Relaxed surfaces of Sr2AgAl3 (Cm)

Miller indices refer to the conventional cell with roughly a = 11.2 Å, b = 4.7 Å, c = 7.9 Å, beta = 133.0°. A slab's termination, or an adsorbate's site, needn't be the most stable one. Unless it was free, the lattice is the bulk crystal's, which may come from another functional.

A (001) slab (3 Ag, 9 Al and 6 Sr atoms), relaxed in r2SCAN with the first 6 atoms held:
18
Lattice="4.7066 0 0 -2.3533 5.5975 0 0 0 30.4264" pbc="T T F"
Sr 0 5.386 13.457
Al 2.353 3.165 13.69
Al 0 2.117 14.645
Al 2.353 5.14 15.756
Ag 0 4.193 16.8
Sr 2.353 1.925 16.97
Sr 0 0.024 7.656
Al 0 3.383 8.179
Al 2.353 2.291 8.829
Al 0 5.412 10.007
Ag 2.353 4.396 10.964
Sr 0 2.115 11.259
Sr 2.353 5.212 19.151
Al 0 2.952 19.493
Al 2.353 1.84 20.448
Al 0 4.956 21.606
Ag 2.353 3.933 22.108
Sr 0 1.669 22.803

A (20-1) slab (3 Ag, 9 Al and 6 Sr atoms), relaxed in r2SCAN with the first 6 atoms held:
18
Lattice="4.7066 0 0 -2.3533 5.7605 0 0 0 29.9189" pbc="T T F"
Sr 0 2.543 13.294
Al 2.353 4.873 13.401
Al 2.353 0.105 14.414
Ag 2.353 2.795 15.554
Al 0 3.873 16.463
Sr 0 0.419 16.625
Sr 2.353 2.214 7.656
Al 0 4.527 8.21
Al 2.353 5.718 8.82
Ag 0 2.499 9.95
Al 2.353 3.696 10.773
Sr 2.353 0.279 11.137
Sr 2.353 2.699 18.767
Al 0 5.057 19.165
Al 0 0.487 20.042
Ag 0 3.021 21.127
Al 2.353 4.135 21.703
Sr 2.353 0.738 22.347
